Relaxed structures: Ni(111) on HfO2(111) (baddeleyite structure)

The metal film is strained to fit the substrate, and the learned potential PET-MAD placed it. DFT then relaxed the substrate's upper half and the film's two nearest planes, with the rest of the film rigid.

The substrate's slab alone (24 Hf and 48 O atoms), relaxed in r2SCAN+rVV10:
72
Lattice="-3.1012 6.7019 0 -11.432 -6.7019 0 0 0 26.2925" pbc="T T F"
O -8.126 -3.162 5.5
O -3.96 3.54 5.5
O -12.493 -3.838 5.762
O -10.419 -1.296 5.832
O -3.152 -1.296 5.832
O -8.328 2.864 5.762
O -13.886 -0.48 6.024
O -6.62 -0.48 6.024
Hf -8.47 -1.462 6.432
Hf -4.305 5.239 6.432
Hf -12.171 -1.871 6.505
Hf -4.905 -1.871 6.505
Hf -10.209 2.302 6.684
Hf -2.942 2.302 6.684
Hf -11.066 -5.134 6.77
Hf -6.9 1.568 6.77
O -8.803 0.674 7.08
O -1.537 0.674 7.08
O -9.015 -5.136 7.152
O -4.849 1.566 7.152
O -6.821 -2.614 7.614
O -2.656 4.088 7.614
O -11.138 -3.276 7.744
O -6.973 3.426 7.744
O -11.925 -0.916 8.301
O -4.659 -0.916 8.301
O -8.993 -1.581 8.471
O -4.828 5.121 8.471
O -11.001 -5.796 8.705
O -6.836 0.906 8.705
O -10.193 1.838 8.887
O -2.926 1.839 8.887
Hf -8.703 0.379 9.336
Hf -1.436 0.379 9.336
Hf -12.096 0.87 9.251
Hf -4.829 0.87 9.251
Hf -10.852 -2.291 9.484
Hf -6.686 4.411 9.484
Hf -7.456 -2.79 9.625
Hf -3.291 3.911 9.625
O -9.312 -3.764 9.939
O -5.147 2.938 9.939
O -12.709 -2.826 10.133
O -5.442 -2.826 10.133
O -10.56 -0.334 10.354
O -3.294 -0.334 10.354
O -7.629 -0.993 10.532
O -3.463 5.709 10.532
O -8.413 1.36 11.09
O -1.146 1.36 11.09
O -12.732 0.697 11.213
O -5.466 0.697 11.213
O -7.424 -3.472 11.7
O -10.731 -2.597 11.739
O -3.258 3.23 11.7
O -6.566 4.105 11.739
Hf -9.333 -4.225 12.145
Hf -12.633 -3.486 12.067
Hf -5.168 2.476 12.145
Hf -8.467 3.216 12.067
Hf -7.376 -0.042 12.323
Hf -0.109 -0.043 12.323
Hf -11.071 -0.458 12.393
Hf -3.804 -0.458 12.393
O -12.915 -1.44 12.806
O -5.648 -1.44 12.806
O -9.125 -0.623 13.001
O -1.858 -0.623 13.001
O -11.212 -4.779 13.073
O -7.047 1.923 13.073
O -11.415 1.24 13.326
O -4.149 1.24 13.326

The strained film alone (72 Ni atoms), relaxed in r2SCAN+rVV10:
72
Lattice="-3.1012 6.7019 0 -11.432 -6.7019 0 0 0 26.2925" pbc="T T F"
Ni -11.149 -5.27 15.678
Ni -6.994 -3.781 15.678
Ni -9.588 -3.408 15.678
Ni -12.183 -3.036 15.678
Ni -5.433 -1.919 15.678
Ni -8.027 -1.547 15.678
Ni -10.622 -1.174 15.678
Ni -13.216 -0.802 15.678
Ni -1.278 -0.43 15.678
Ni -3.872 -0.057 15.678
Ni -6.467 0.315 15.678
Ni -9.061 0.687 15.678
Ni -11.656 1.06 15.678
Ni -2.311 1.804 15.678
Ni -4.906 2.177 15.678
Ni -7.5 2.549 15.678
Ni -3.345 4.038 15.678
Ni -5.94 4.411 15.678
Ni -9.763 -4.834 17.631
Ni -12.358 -4.461 17.631
Ni -8.202 -2.972 17.631
Ni -10.797 -2.6 17.631
Ni -13.391 -2.228 17.631
Ni -4.047 -1.483 17.631
Ni -6.642 -1.111 17.631
Ni -9.236 -0.738 17.631
Ni -11.831 -0.366 17.631
Ni -14.425 0.006 17.631
Ni -2.486 0.379 17.631
Ni -5.081 0.751 17.631
Ni -7.675 1.124 17.631
Ni -10.27 1.496 17.631
Ni -3.52 2.613 17.631
Ni -6.115 2.985 17.631
Ni -8.709 3.357 17.631
Ni -4.554 4.847 17.631
Ni -8.382 -4.404 19.588
Ni -10.977 -4.032 19.588
Ni -6.822 -2.543 19.588
Ni -9.416 -2.17 19.588
Ni -12.011 -1.798 19.588
Ni -2.666 -1.053 19.588
Ni -5.261 -0.681 19.588
Ni -7.855 -0.309 19.588
Ni -10.45 0.064 19.588
Ni -13.044 0.436 19.588
Ni -1.106 0.808 19.588
Ni -3.7 1.181 19.588
Ni -6.295 1.553 19.588
Ni -8.889 1.925 19.588
Ni -2.139 3.042 19.588
Ni -4.734 3.415 19.588
Ni -7.328 3.787 19.588
Ni -3.173 5.276 19.588
Ni -11.153 -5.397 21.59
Ni -6.997 -3.908 21.59
Ni -9.592 -3.536 21.59
Ni -12.186 -3.163 21.59
Ni -5.437 -2.046 21.59
Ni -8.031 -1.674 21.59
Ni -10.626 -1.302 21.59
Ni -13.22 -0.929 21.59
Ni -1.281 -0.557 21.59
Ni -3.876 -0.185 21.59
Ni -6.47 0.188 21.59
Ni -9.065 0.56 21.59
Ni -11.659 0.932 21.59
Ni -2.315 1.677 21.59
Ni -4.91 2.049 21.59
Ni -7.504 2.422 21.59
Ni -3.349 3.911 21.59
Ni -5.943 4.283 21.59
